Relaxed structures from a DFT study of these cases:
- an O vacancy with added F near the interface of amorphous SiO2 on amorphous InGaZnO4 (model 2)
- an O vacancy near the interface of amorphous SiO2 on amorphous InGaZnO4 (model 2)

They can include metastable forms and reference structures, such as a clean host or a free molecule. Learned potentials proposed many of the starting structures, and made any amorphous part.

A periodic cell (FGa20In20O150Si35Zn20, charge -1), relaxed in r2SCAN:
246
Lattice="11 0 0 0 11 0 0 0 26.7144" pbc="T T T"
In 0.035 9.039 0.044
O 7.01 1.456 0.119
In 8.425 5.814 0.088
O 3.558 9.056 0.129
Zn 9.039 1.15 0.227
O 7.261 3.969 0.507
Zn 10.725 3.512 0.616
O 6.735 6.947 0.732
O 6.833 9.521 0.897
Zn 5.934 0.217 1.018
O 9.779 10.54 0.982
Ga 2.576 10.52 1.097
Zn 2.71 7.552 1.212
O 9.763 7.792 1.239
O 4.017 6.247 1.665
O 4.256 0.056 1.788
O 9.522 2.399 1.756
Zn 2.351 2.543 1.755
O 1.483 9.16 1.774
O 1.016 4.059 2.006
O 1.632 0.836 2.132
O 9.096 5.332 2.063
In 8.54 9.225 2.244
Zn 10.753 6.544 2.303
Zn 10.568 0.739 2.452
In 7.906 3.466 2.568
In 5.757 6.72 2.596
O 3.6 3.348 2.887
O 1.541 6.816 2.882
In 2.9 5.248 3.177
O 6.589 2.013 3.285
O 7.524 7.692 3.447
Ga 4.586 10.287 3.473
O 8.928 10.836 3.52
O 6.787 5.112 3.633
Ga 1.697 8.566 3.6
O 3.611 8.748 3.646
In 0.089 3.622 3.818
Ga 8.522 6.002 3.812
O 6.382 10.221 3.795
Zn 4.818 2.41 4.014
O 0.152 1.638 4.22
Zn 1.874 0.771 4.261
O 10.124 6.752 4.318
Ga 7.35 0.726 4.396
O 9.155 4.077 4.371
O 4.499 6.297 4.383
O 3.827 0.645 4.464
O 0.93 9.962 4.542
O 1.612 4.624 5.024
Zn 9.993 0.081 5.159
Zn 7.005 8.763 5.168
Ga 5.759 5.219 5.347
Ga 3.792 7.747 5.438
O 1.891 7.779 5.463
O 8.565 1.395 5.643
O 4.596 3.686 5.551
In 0.279 6.419 6.026
O 5.054 9.076 5.972
Ga 2.807 3.621 6.124
O 6.758 6.864 6.079
O 6.085 1.071 6.215
O 8.402 9.673 6.225
O 2.397 1.81 6.311
In 8.99 3.288 6.414
O 7.041 4.337 6.425
Ga 1.081 9.453 6.42
In 4.236 0.138 6.513
O 0.08 0.027 6.729
O 9.574 5.341 6.973
O 4.138 6.614 6.955
Zn 6.112 2.797 7.247
O 2.679 9.865 7.229
Zn 7.679 0.42 7.308
Ga 7.837 5.967 7.302
Ga 0.869 1.504 7.394
O 10.876 3.053 7.4
O 10.913 8.228 7.36
Zn 5.639 7.814 7.468
Ga 9.129 9.035 7.806
O 2.91 4.07 7.892
O 1.272 6.088 7.892
O 8.003 2.324 8.143
Ga 3.089 5.936 8.281
O 8.33 7.481 8.443
Zn 0.039 4.632 8.476
O 4.366 0.6 8.609
Zn 3.267 2.439 8.877
F 10.389 10.042 8.892
O 7.849 10.2 8.883
O 5.428 3.072 9.028
O 7.122 5.366 8.973
O 1.579 1.37 9.086
O 5.263 8.587 9.105
In 3.475 9.667 9.143
Ga 0.591 7.503 9.214
O 2.505 7.695 9.55
O 10.489 6.053 9.719
O 4.165 5.751 9.801
Ga 8.432 2.675 9.889
Ga 5.661 4.675 9.895
Ga 8.64 6.003 9.897
O 9.851 1.562 10.192
Zn 9.212 10.789 10.216
In 5.274 1.35 10.384
In 6.841 8.879 10.377
Ga 0.607 1.884 10.54
O 8.879 4.257 10.716
O 0.094 8.548 10.746
O 3.624 2.571 10.834
O 0.938 3.672 10.943
O 3.191 10.457 11.015
Ga 3.666 7.051 11.125
O 7.224 1.945 11.153
O 7.986 7.131 11.198
O 5.808 10.575 11.382
Ga 2.662 3.832 11.661
O 5.947 4.733 11.72
O 8.463 9.749 11.669
In 1.361 9.874 11.739
Zn 10.434 4.599 11.901
O 5.313 7.828 11.864
O 0.769 0.92 12.1
O 2.95 5.609 12.201
In 9.655 8.022 12.293
O 2.719 8.169 12.378
Zn 7.012 3.369 12.594
In 7.316 0.274 12.669
In 4.263 9.666 12.74
O 10.709 6.274 12.751
In 6.732 6.374 12.774
Zn 1.387 6.972 13.155
O 2.593 3.351 13.448
O 0.278 8.981 13.48
O 6.138 1.961 13.612
O 10.298 3.391 13.668
O 8.025 4.696 13.656
O 2.409 10.474 13.826
O 8.855 0.624 13.926
In 0.921 2.033 13.851
O 8.167 7.561 13.863
O 5.6 10.549 14.146
In 3.447 5.068 14.221
O 5.264 6.207 14.39
Si 9.155 4.038 14.64
Si 1.133 9.853 14.568
Si 5.564 1.044 14.818
O 0.129 0.066 15.037
O 2.149 6.492 15.087
Si 9.486 10.932 15.201
O 4.085 1.492 15.285
Si 8.156 8.062 15.395
O 9.005 9.418 15.435
O 8.312 2.98 15.543
O 4.021 8.219 15.62
O 1.579 2.46 15.721
Si 5.291 7.216 15.688
O 9.867 4.977 15.789
O 6.578 8.152 15.793
O 1.469 8.948 15.862
O 6.541 1.129 16.125
Si 3.1 2.43 16.132
O 3.853 3.985 16.146
Si 2.519 7.747 16.063
O 9.137 0.706 16.573
Si 7.953 1.797 16.564
O 8.78 7.153 16.557
O 5.112 6.199 16.942
Si 9.39 5.779 17.111
Si 4.648 4.73 17.415
O 2.573 7.458 17.643
O 3.131 1.999 17.678
O 5.91 3.87 17.863
O 8.267 4.983 17.958
O 7.924 2.342 18.086
O 10.552 6.159 18.177
O 0.731 0.793 18.4
Si 7.38 3.78 18.549
O 3.645 4.837 18.654
Si 1.991 1.79 18.787
Si 2.574 7.912 19.193
O 1.365 3.199 19.268
O 9.855 9.779 19.254
O 2.992 9.454 19.435
Si 10.847 0.053 19.554
Si 10.853 6.554 19.724
O 1.117 7.553 19.771
O 2.873 1.089 19.957
O 3.629 7.044 20.039
O 7.344 3.844 20.156
Si 3.801 5.453 20.151
O 9.932 1.142 20.353
O 9.682 7.431 20.445
O 0.138 5.168 20.536
Si 2.556 10.604 20.504
Si 9.287 8.995 20.604
O 0.959 10.497 20.609
Si 1.258 3.998 20.672
O 5.264 5.265 20.736
O 2.668 4.723 21.034
O 7.696 9.061 20.963
Si 6.483 4.452 21.384
Si 9.398 0.599 21.793
O 0.987 2.864 21.791
O 9.824 9.987 21.832
O 7.774 0.554 21.883
O 3.203 10.486 21.951
O 5.836 3.252 22.244
Si 7.245 10.029 22.22
O 7.351 5.464 22.263
O 5.656 9.887 22.309
O 10.041 1.521 22.947
Si 4.399 10.613 23.007
Si 0.467 2.265 23.19
O 8.81 7.427 23.348
O 4.871 1.105 23.386
O 9.645 5.018 23.397
Si 8.276 5.895 23.518
Si 5.3 2.636 23.617
O 7.858 9.758 23.703
O 1.394 1.217 24.023
O 3.948 3.369 24.183
O 0.478 3.486 24.229
O 0.978 6.004 24.264
O 3.878 9.903 24.346
Si 8.888 8.686 24.37
Si 10.8 4.909 24.498
O 6.47 2.838 24.73
O 3.266 7.336 24.795
O 10.335 9.177 24.814
O 7.578 5.657 24.923
Si 2.091 6.375 25.382
O 5.619 8.362 25.43
Si 4.029 8.662 25.36
Si 1.226 1.266 25.655
Si 3.476 3.521 25.724
O 8.182 8.215 25.777
O 2.773 4.961 25.919
O 10.257 4.925 26.043
O 10.803 1.828 26.183
O 2.396 2.36 26.244
O 1.565 10.804 26.246
Si 6.393 2.92 26.357
Si 6.764 8.293 26.541
O 1.336 7.161 26.57
O 4.785 3.174 26.654

A periodic cell (FGa20In20O150Si35Zn20, charge +2, net moment 1 μB), relaxed in r2SCAN:
246
Lattice="11 0 0 0 11 0 0 0 26.7144" pbc="T T T"
In 10.964 9.015 0.039
In 8.412 5.755 0.074
Zn 9.012 1.163 0.207
O 6.979 1.455 0.212
O 3.505 9.03 0.175
Zn 10.769 3.513 0.578
O 7.232 3.945 0.576
O 6.719 6.875 0.715
Zn 5.866 0.126 0.931
O 6.766 9.45 0.881
O 9.717 10.544 0.979
Ga 2.523 10.496 1.1
Zn 2.642 7.539 1.232
O 9.716 7.809 1.3
Zn 2.428 2.51 1.681
O 3.925 6.184 1.661
O 4.194 0.083 1.77
O 9.608 2.421 1.829
O 1.389 9.19 1.84
O 1.074 4.044 1.994
O 9.108 5.299 2.098
O 1.625 0.842 2.204
In 8.45 9.226 2.224
Zn 10.704 6.559 2.336
Zn 10.591 0.701 2.362
In 5.722 6.546 2.507
In 7.901 3.385 2.585
O 1.482 6.828 2.936
O 3.495 3.253 3.057
In 2.799 5.194 3.139
O 7.455 7.594 3.41
Ga 4.51 10.266 3.42
O 6.662 1.975 3.471
O 8.886 10.81 3.518
O 6.769 5.029 3.626
Ga 1.593 8.585 3.629
In 0.019 3.547 3.695
O 3.484 8.759 3.712
O 6.304 10.157 3.698
Ga 8.508 5.958 3.816
Zn 4.867 2.372 4.032
Zn 1.962 0.897 4.275
O 0.159 1.592 4.28
O 9.156 4.017 4.415
O 4.449 6.219 4.377
O 10.08 6.697 4.434
O 3.876 0.607 4.521
Ga 7.362 0.573 4.502
O 0.89 9.992 4.738
Zn 6.634 8.538 4.927
Zn 10.15 0.039 5.022
O 1.528 4.607 5.05
Ga 5.76 5.138 5.305
Ga 3.72 7.644 5.412
O 1.804 7.708 5.54
O 4.622 3.627 5.63
O 8.758 1.226 5.757
O 9.079 9.323 5.935
O 4.969 8.979 5.959
O 7.742 9.801 6.016
Ga 2.805 3.642 6.084
In 0.274 6.204 6.103
O 6.646 6.751 6.097
O 6.218 1.004 6.234
O 2.346 1.829 6.223
In 9.054 3.249 6.421
O 7.082 4.247 6.386
In 4.369 0.051 6.525
Ga 1.247 9.322 6.466
F 0.098 0.075 7.042
O 3.988 6.641 7.013
O 9.567 5.315 7.12
Zn 6.097 2.764 7.229
Ga 7.763 5.828 7.292
O 2.696 9.975 7.308
Zn 7.864 0.502 7.411
Ga 1.006 1.656 7.472
O 10.873 3.055 7.489
Zn 5.557 7.74 7.501
O 0.034 8.401 7.557
Ga 9.231 8.809 7.758
O 2.814 4.086 7.863
O 8.008 2.333 8.152
O 1.095 6.085 8.193
O 8.225 7.426 8.33
Ga 2.986 5.924 8.353
O 4.464 0.654 8.587
O 8.498 10.197 8.7
Zn 0.04 4.528 8.792
Zn 3.403 2.536 8.887
O 5.422 3.103 8.998
O 7.181 5.298 9.03
O 5.45 8.802 9.016
O 1.726 1.445 9.123
In 3.568 9.764 9.22
Ga 0.725 7.832 9.309
O 2.609 7.79 9.566
O 4.166 5.771 9.806
Ga 8.705 6.175 9.819
Ga 8.603 2.707 9.853
Ga 5.67 4.686 9.922
O 9.989 1.527 10.121
O 0.468 9.582 10.119
Zn 9.799 10.599 10.138
O 9.47 4.394 10.181
O 10.314 7.087 10.2
In 6.915 8.879 10.445
In 5.302 1.377 10.462
Ga 0.708 2.006 10.541
O 3.715 2.686 10.847
O 1.042 3.843 10.792
O 7.355 2.136 11.117
O 3.485 10.63 11.094
Ga 3.7 7.094 11.151
O 7.885 7.093 11.198
O 6.061 10.639 11.33
O 8.659 9.722 11.528
Ga 2.737 3.946 11.664
O 5.942 4.753 11.738
O 5.329 7.896 11.848
In 1.567 10.14 11.783
Zn 10.573 4.668 11.954
O 0.906 1.129 12.118
O 3.004 5.701 12.248
In 9.664 7.957 12.26
O 2.729 8.282 12.304
In 7.551 0.363 12.544
Zn 6.948 3.399 12.682
O 10.811 6.325 12.815
In 6.708 6.396 12.819
In 4.366 9.662 12.819
Zn 1.478 7.073 13.224
O 0.311 9.07 13.322
O 2.572 3.432 13.419
O 6.156 1.883 13.501
O 8.097 4.752 13.531
O 10.345 3.484 13.617
O 9.011 0.732 13.832
O 8.178 7.596 13.833
O 2.445 10.501 13.824
In 0.945 2.114 13.925
O 5.666 10.517 14.167
In 3.451 5.071 14.301
O 5.266 6.232 14.402
Si 1.137 9.865 14.517
Si 9.181 4.116 14.596
Si 5.609 1.028 14.782
O 0.174 0.091 15.009
O 2.17 6.518 15.099
Si 9.528 0.005 15.152
O 4.137 1.521 15.246
O 8.963 9.518 15.327
O 8.299 3.04 15.426
Si 8.174 8.123 15.368
O 4.027 8.253 15.605
Si 5.297 7.245 15.71
O 1.646 2.509 15.752
O 9.857 5.037 15.76
O 6.601 8.156 15.784
O 1.436 8.925 15.781
O 6.598 1.183 16.063
Si 2.529 7.78 16.082
Si 3.167 2.414 16.17
O 3.897 3.978 16.167
O 9.189 0.811 16.497
Si 7.99 1.886 16.513
O 8.876 7.256 16.511
O 5.089 6.227 16.949
Si 9.402 5.854 17.097
Si 4.655 4.753 17.448
O 3.17 1.941 17.696
O 2.575 7.532 17.656
O 5.922 3.904 17.884
O 8.23 5.092 17.909
O 7.99 2.451 18.018
O 10.564 6.179 18.169
O 0.746 0.777 18.423
Si 7.407 3.857 18.539
O 3.622 4.845 18.655
Si 2.013 1.767 18.811
Si 2.58 7.924 19.233
O 1.389 3.186 19.264
O 9.858 9.775 19.267
O 2.994 9.459 19.5
Si 10.847 0.05 19.579
Si 10.851 6.552 19.731
O 1.126 7.535 19.794
O 2.881 1.086 20
O 3.647 7.039 20.043
O 7.383 3.882 20.147
Si 3.785 5.445 20.164
O 9.913 1.134 20.367
O 9.675 7.424 20.446
O 0.114 5.148 20.518
Si 9.274 8.988 20.609
Si 2.546 10.61 20.561
Si 1.246 3.99 20.663
O 5.245 5.208 20.734
O 0.948 10.509 20.653
O 2.642 4.73 21.043
O 7.679 9.05 20.966
Si 6.491 4.444 21.381
Si 9.378 0.585 21.805
O 0.972 2.862 21.793
O 7.755 0.54 21.913
O 9.8 9.972 21.85
O 3.165 10.499 22.023
Si 7.218 10.012 22.219
O 5.892 3.237 22.275
O 7.321 5.486 22.262
O 5.627 9.88 22.329
O 10.03 1.504 22.964
Si 4.388 10.616 23.044
Si 0.452 2.253 23.182
O 4.873 1.105 23.43
O 9.599 4.954 23.405
O 8.832 7.386 23.376
Si 8.252 5.869 23.517
Si 5.316 2.631 23.632
O 7.812 9.712 23.713
O 1.381 1.207 24.036
O 3.962 3.379 24.2
O 0.474 3.465 24.247
O 0.913 6.008 24.281
Si 8.863 8.664 24.365
O 3.883 9.929 24.415
Si 10.767 4.879 24.487
O 6.456 2.816 24.791
O 3.177 7.356 24.82
O 10.293 9.193 24.83
O 7.549 5.624 24.928
Si 2.022 6.373 25.395
Si 3.977 8.654 25.383
O 5.552 8.284 25.452
Si 1.201 1.26 25.652
Si 3.456 3.534 25.72
O 8.163 8.175 25.785
O 2.72 4.957 25.926
O 10.237 4.901 26.05
O 10.784 1.82 26.215
O 2.382 2.352 26.27
O 1.511 10.805 26.286
Si 6.352 2.91 26.403
Si 6.731 8.221 26.515
O 1.268 7.143 26.611
O 4.744 3.192 26.703

A periodic cell (FGa20In20O150Si35Zn20, charge +3), relaxed in r2SCAN:
246
Lattice="11 0 0 0 11 0 0 0 26.7144" pbc="T T T"
O 4.744 3.196 -0.002
In 10.974 9.019 0.046
In 8.408 5.756 0.072
Zn 9.014 1.17 0.204
O 6.983 1.462 0.218
O 3.509 9.024 0.181
Zn 10.768 3.517 0.578
O 7.234 3.951 0.578
O 6.717 6.874 0.717
Zn 5.866 0.129 0.924
O 6.773 9.454 0.874
O 9.717 10.55 0.989
Ga 2.533 10.494 1.102
Zn 2.641 7.54 1.236
O 9.72 7.827 1.314
Zn 2.419 2.502 1.68
O 3.92 6.179 1.662
O 4.197 0.085 1.772
O 9.61 2.426 1.838
O 1.396 9.194 1.845
O 1.075 4.042 1.996
O 9.116 5.31 2.095
O 1.615 0.834 2.223
In 8.436 9.228 2.238
Zn 10.7 6.566 2.344
Zn 10.569 0.699 2.39
In 5.718 6.546 2.509
In 7.894 3.382 2.587
O 1.484 6.835 2.928
O 3.473 3.235 3.075
In 2.791 5.187 3.135
O 7.452 7.591 3.413
Ga 4.518 10.258 3.419
O 6.66 1.97 3.477
O 8.902 10.824 3.514
O 6.768 5.027 3.622
Ga 1.598 8.592 3.637
In 0.013 3.548 3.695
O 3.492 8.749 3.702
O 6.316 10.155 3.688
Ga 8.506 5.956 3.817
Zn 4.864 2.361 4.029
Zn 1.965 0.906 4.289
O 0.159 1.59 4.29
O 9.15 4.019 4.41
O 4.445 6.206 4.375
O 10.084 6.69 4.428
O 3.876 0.594 4.523
Ga 7.364 0.572 4.516
O 0.9 9.999 4.746
Zn 6.649 8.539 4.94
Zn 10.147 0.032 5.046
O 1.526 4.612 5.044
Ga 5.761 5.135 5.303
Ga 3.72 7.635 5.406
O 1.805 7.71 5.536
O 4.625 3.617 5.63
O 8.759 1.238 5.761
O 9.095 9.333 5.929
O 4.965 8.972 5.952
O 7.737 9.814 6.004
Ga 2.803 3.645 6.071
In 0.272 6.21 6.106
O 6.646 6.751 6.098
O 6.212 1.004 6.23
O 2.329 1.834 6.202
In 9.047 3.254 6.418
O 7.079 4.249 6.388
In 4.379 0.031 6.527
Ga 1.25 9.322 6.473
O 3.986 6.631 7.009
F 0.102 0.076 7.056
O 9.565 5.314 7.117
Zn 6.089 2.761 7.215
Ga 7.763 5.832 7.295
O 2.698 9.98 7.315
Zn 7.864 0.49 7.404
Ga 0.999 1.664 7.465
O 10.858 3.053 7.495
Zn 5.549 7.735 7.499
O 0.036 8.398 7.56
Ga 9.227 8.815 7.74
O 2.814 4.076 7.855
O 7.971 2.328 8.154
O 1.094 6.079 8.191
O 8.24 7.423 8.336
Ga 2.982 5.918 8.35
O 4.465 0.663 8.59
O 8.489 10.189 8.703
Zn 0.031 4.53 8.791
Zn 3.416 2.53 8.877
O 5.406 3.113 8.986
O 7.176 5.301 9.03
O 5.451 8.808 9.006
O 1.737 1.465 9.112
In 3.568 9.762 9.225
Ga 0.725 7.833 9.312
O 2.609 7.79 9.564
O 4.152 5.76 9.809
Ga 8.704 6.171 9.826
Ga 8.593 2.7 9.853
Ga 5.669 4.695 9.927
O 9.989 1.526 10.096
O 0.463 9.58 10.122
Zn 9.792 10.598 10.136
O 9.462 4.387 10.182
O 10.324 7.071 10.214
In 6.919 8.878 10.435
In 5.306 1.362 10.472
Ga 0.705 2.009 10.529
O 3.732 2.704 10.832
O 1.042 3.844 10.787
O 7.344 2.128 11.111
O 3.486 10.636 11.095
Ga 3.699 7.091 11.151
O 7.888 7.096 11.2
O 6.06 10.625 11.332
O 8.657 9.725 11.53
Ga 2.734 3.957 11.655
O 5.943 4.752 11.738
O 5.327 7.891 11.842
In 1.566 10.141 11.782
Zn 10.559 4.643 11.955
O 0.903 1.13 12.103
O 2.997 5.704 12.254
In 9.658 7.972 12.265
O 2.73 8.284 12.298
In 7.535 0.349 12.565
Zn 6.951 3.396 12.683
O 10.834 6.328 12.767
In 6.712 6.394 12.822
In 4.369 9.657 12.824
Zn 1.488 7.083 13.239
O 0.318 9.054 13.326
O 2.591 3.415 13.404
O 6.144 1.886 13.495
O 8.112 4.746 13.514
O 10.36 3.49 13.62
O 9.015 0.741 13.822
O 8.197 7.578 13.836
O 2.442 10.503 13.816
In 0.952 2.104 13.916
O 5.676 10.522 14.159
In 3.454 5.063 14.305
O 5.267 6.229 14.397
Si 1.139 9.864 14.518
Si 9.186 4.117 14.597
Si 5.607 1.032 14.783
O 0.175 0.096 14.996
Si 9.527 0.01 15.144
O 2.17 6.522 15.093
O 4.133 1.513 15.249
O 8.966 9.52 15.305
O 8.306 3.041 15.424
Si 8.18 8.123 15.369
O 4.029 8.252 15.594
O 1.653 2.535 15.735
O 9.854 5.056 15.75
Si 5.3 7.245 15.705
O 6.604 8.157 15.766
O 1.441 8.928 15.782
O 6.6 1.19 16.057
Si 2.534 7.783 16.084
Si 3.17 2.418 16.171
O 3.904 3.978 16.165
O 9.19 0.809 16.49
Si 7.993 1.888 16.513
O 8.879 7.268 16.521
O 5.091 6.229 16.944
Si 9.404 5.861 17.099
Si 4.66 4.757 17.45
O 3.154 1.941 17.692
O 2.583 7.537 17.656
O 5.927 3.905 17.881
O 8.234 5.091 17.905
O 7.995 2.451 18.016
O 10.568 6.178 18.17
O 0.736 0.782 18.426
Si 7.411 3.856 18.538
O 3.623 4.848 18.652
Si 2.004 1.77 18.816
Si 2.581 7.927 19.235
O 1.383 3.19 19.268
O 9.851 9.78 19.272
O 2.991 9.462 19.508
Si 10.839 0.055 19.583
Si 10.852 6.554 19.733
O 1.125 7.539 19.791
O 2.876 1.089 20.001
O 3.647 7.04 20.044
O 7.385 3.878 20.145
Si 3.784 5.447 20.163
O 9.906 1.136 20.375
O 9.674 7.426 20.447
O 0.114 5.153 20.525
Si 9.272 8.987 20.61
Si 2.543 10.614 20.566
Si 1.245 3.994 20.667
O 5.245 5.208 20.729
O 0.942 10.517 20.657
O 2.644 4.731 21.043
O 7.678 9.051 20.976
Si 6.489 4.442 21.374
Si 9.378 0.587 21.814
O 0.973 2.868 21.8
O 7.756 0.539 21.931
O 9.801 9.97 21.857
O 3.161 10.511 22.03
O 7.325 5.49 22.249
Si 7.212 10.013 22.225
O 5.894 3.243 22.28
O 5.622 9.883 22.338
O 10.034 1.501 22.974
Si 4.384 10.623 23.05
Si 0.456 2.254 23.186
O 4.875 1.108 23.443
O 9.595 4.944 23.409
O 8.845 7.382 23.378
Si 8.256 5.868 23.499
Si 5.315 2.636 23.635
O 7.805 9.701 23.721
O 1.384 1.208 24.044
O 3.962 3.382 24.208
O 0.474 3.463 24.258
O 0.906 6.012 24.288
Si 8.861 8.66 24.369
O 3.879 9.932 24.423
Si 10.767 4.876 24.491
O 6.457 2.827 24.796
O 3.175 7.355 24.825
O 10.289 9.198 24.84
O 7.545 5.628 24.914
Si 2.02 6.373 25.399
Si 3.978 8.653 25.382
O 5.553 8.283 25.452
Si 1.202 1.264 25.657
Si 3.456 3.537 25.726
O 8.166 8.152 25.786
O 2.713 4.957 25.935
O 10.227 4.902 26.052
O 10.784 1.821 26.225
O 2.383 2.353 26.282
O 1.51 10.809 26.299
Si 6.351 2.914 26.406
Si 6.731 8.22 26.515
O 1.266 7.148 26.615

A periodic cell (FGa20In20O150Si35Zn20, charge -1), relaxed in r2SCAN:
246
Lattice="11 0 0 0 11 0 0 0 26.7144" pbc="T T T"
In 0.021 8.994 0.045
In 8.371 5.691 0.077
O 3.585 9.027 0.115
Zn 8.986 1.089 0.195
O 6.945 1.373 0.172
O 7.201 3.899 0.535
Zn 10.712 3.435 0.591
O 6.742 6.886 0.731
O 6.831 9.449 0.924
O 9.76 10.503 0.972
Zn 5.923 0.123 1.147
Ga 2.562 10.472 1.074
Zn 2.713 7.503 1.167
O 9.779 7.778 1.295
O 9.445 2.366 1.687
O 4.015 6.237 1.692
O 1.502 9.071 1.714
O 4.201 0.017 1.841
Zn 2.3 2.472 1.822
O 0.982 4.011 1.987
O 1.591 0.755 2.113
O 9.056 5.29 2.071
Zn 10.723 6.444 2.277
In 8.551 9.201 2.272
Zn 10.503 0.739 2.404
In 7.87 3.397 2.599
In 5.761 6.703 2.601
O 3.563 3.323 2.907
O 1.504 6.712 2.878
In 2.925 5.228 3.221
O 6.531 2.023 3.411
O 7.504 7.66 3.474
Ga 1.586 8.452 3.536
O 8.821 10.859 3.502
O 6.759 5.084 3.639
Ga 4.455 10.298 3.555
In 0.09 3.647 3.826
Ga 8.502 5.958 3.826
O 3.46 8.767 3.761
O 6.263 10.236 3.779
O 0.091 1.653 4.102
Zn 4.733 2.396 4.089
Zn 1.685 0.588 4.286
O 9.135 4.025 4.379
O 4.461 6.311 4.415
O 10.113 6.648 4.374
O 0.639 9.738 4.38
O 3.649 0.648 4.548
Ga 7.284 0.69 4.489
Zn 10 0.012 5.117
O 1.576 4.619 5.106
Zn 6.878 8.735 5.119
Ga 5.742 5.179 5.332
O 1.782 7.724 5.534
Ga 3.724 7.76 5.485
O 4.527 3.734 5.592
O 8.622 1.318 5.691
O 5.057 9.044 5.977
In 0.242 6.302 6.105
O 6.651 6.741 6.138
O 8.384 9.594 6.057
O 0.652 0.209 6.229
O 6.125 1.005 6.236
Ga 2.783 3.704 6.286
Ga 1.139 9.418 6.329
In 9.062 3.233 6.416
O 7.044 4.219 6.384
In 4.195 0.199 6.584
O 2.665 1.924 6.804
O 3.966 6.709 7.044
O 9.545 5.288 7.07
O 2.731 9.762 7.249
Zn 6.136 2.72 7.278
O 10.974 3.075 7.346
Ga 7.732 5.768 7.321
Zn 7.891 0.456 7.384
Ga 0.843 1.453 7.535
Zn 5.576 7.775 7.501
O 10.85 8.537 7.467
Ga 8.989 8.867 7.599
O 2.682 4.286 8.025
F 10.147 0.52 8.14
O 8.028 2.354 8.162
O 0.981 6.228 8.158
O 8.24 7.357 8.312
Ga 2.925 6.108 8.416
Zn 0.076 4.529 8.645
O 4.458 0.531 8.66
Zn 3.229 2.533 8.844
O 8.166 10.06 8.822
O 5.295 3.1 8.957
O 7.171 5.232 9.082
O 5.369 8.617 9.146
O 1.542 1.446 9.243
Ga 0.601 7.919 9.216
In 3.546 9.675 9.187
O 2.514 7.764 9.575
Ga 8.533 2.81 9.846
O 4.17 5.839 9.834
Ga 8.693 6.218 9.814
Ga 5.597 4.659 9.912
Zn 9.778 10.648 9.938
O 9.498 4.451 10.129
O 0.455 9.623 10.101
O 10.299 7.134 10.248
In 6.967 9.001 10.378
In 5.195 1.352 10.452
O 9.74 1.589 10.575
Ga 0.537 2.018 10.638
O 3.657 2.696 10.842
O 0.985 3.834 10.883
O 7.202 2.292 11.066
O 3.506 10.602 11.082
Ga 3.716 7.113 11.171
O 7.86 7.162 11.182
O 6.119 10.702 11.394
O 8.738 9.794 11.516
Ga 2.689 3.932 11.677
O 5.843 4.803 11.763
In 1.573 10.162 11.756
Zn 10.548 4.746 11.91
O 5.305 7.914 11.939
O 0.926 1.132 12.185
O 2.949 5.711 12.245
In 9.658 8.015 12.223
In 7.791 0.574 12.293
O 2.708 8.297 12.292
Zn 6.794 3.438 12.708
In 6.691 6.451 12.784
In 4.404 9.699 12.801
O 10.745 6.354 12.867
Zn 1.443 7.088 13.155
O 0.305 9.093 13.328
O 6.233 1.818 13.506
O 2.576 3.45 13.46
O 8.029 4.76 13.542
O 10.313 3.513 13.62
O 8.174 7.613 13.841
O 2.452 10.507 13.832
O 9.004 0.778 13.864
In 0.918 2.158 13.944
In 3.459 5.122 14.255
O 5.526 10.473 14.309
O 5.282 6.235 14.44
Si 1.142 9.883 14.507
Si 9.137 4.135 14.576
Si 5.625 1.003 14.776
O 0.175 0.096 15.035
O 2.151 6.531 15.078
Si 9.53 0.023 15.151
O 4.181 1.627 15.216
O 8.276 3.069 15.449
Si 8.168 8.147 15.363
O 8.958 9.541 15.354
O 4.021 8.248 15.644
O 9.821 5.057 15.748
Si 5.302 7.261 15.728
O 1.639 2.515 15.78
O 6.604 8.171 15.816
O 1.435 8.944 15.789
O 6.595 1.176 16.086
Si 3.179 2.463 16.138
Si 2.51 7.781 16.059
O 3.869 4.043 16.17
O 9.197 0.831 16.506
Si 7.983 1.889 16.505
O 8.87 7.286 16.526
O 5.11 6.26 16.994
Si 9.388 5.873 17.08
Si 4.657 4.779 17.439
O 2.537 7.491 17.638
O 3.209 1.97 17.668
O 5.923 3.912 17.857
O 8.231 5.113 17.925
O 7.99 2.459 18.019
O 10.569 6.176 18.149
O 0.779 0.782 18.39
Si 7.401 3.865 18.521
O 3.648 4.841 18.674
Si 2.049 1.775 18.769
Si 2.578 7.908 19.198
O 9.902 9.763 19.233
O 1.419 3.184 19.251
O 2.987 9.451 19.436
Si 10.877 0.053 19.539
Si 10.862 6.535 19.708
O 1.138 7.516 19.797
O 2.918 1.078 19.952
O 3.655 7.05 20.026
O 7.356 3.885 20.13
Si 3.795 5.457 20.172
O 9.93 1.129 20.319
O 9.694 7.416 20.424
O 0.117 5.127 20.491
Si 2.574 10.604 20.509
Si 9.31 8.983 20.578
O 0.976 10.523 20.62
Si 1.259 3.979 20.653
O 5.242 5.236 20.778
O 7.718 9.042 20.931
O 2.64 4.745 21.041
Si 6.495 4.444 21.386
Si 9.398 0.585 21.762
O 0.989 2.845 21.771
O 9.836 9.976 21.807
O 7.777 0.526 21.86
O 3.218 10.465 21.952
O 7.359 5.474 22.244
Si 7.261 9.996 22.196
O 5.899 3.23 22.267
O 5.672 9.843 22.28
O 10.031 1.513 22.914
Si 4.427 10.575 22.994
Si 0.465 2.238 23.169
O 4.908 1.067 23.36
O 9.634 4.976 23.392
O 8.829 7.395 23.357
Si 8.277 5.871 23.512
Si 5.325 2.596 23.621
O 7.869 9.724 23.683
O 1.377 1.173 23.995
O 3.96 3.313 24.177
O 0.476 3.45 24.217
O 0.968 5.964 24.25
O 3.916 9.858 24.332
Si 8.893 8.659 24.373
Si 10.791 4.869 24.492
O 6.468 2.768 24.767
O 3.266 7.3 24.787
O 10.337 9.158 24.813
O 7.556 5.619 24.904
Si 4.05 8.619 25.349
Si 2.09 6.329 25.362
O 5.635 8.297 25.43
Si 1.204 1.213 25.63
Si 3.452 3.46 25.711
O 8.194 8.187 25.783
O 2.774 4.915 25.893
O 10.238 4.875 26.036
O 10.772 1.762 26.153
O 2.358 2.316 26.218
O 1.559 10.753 26.217
Si 6.344 2.833 26.392
Si 6.776 8.239 26.549
O 1.33 7.1 26.554
O 4.74 3.103 26.664
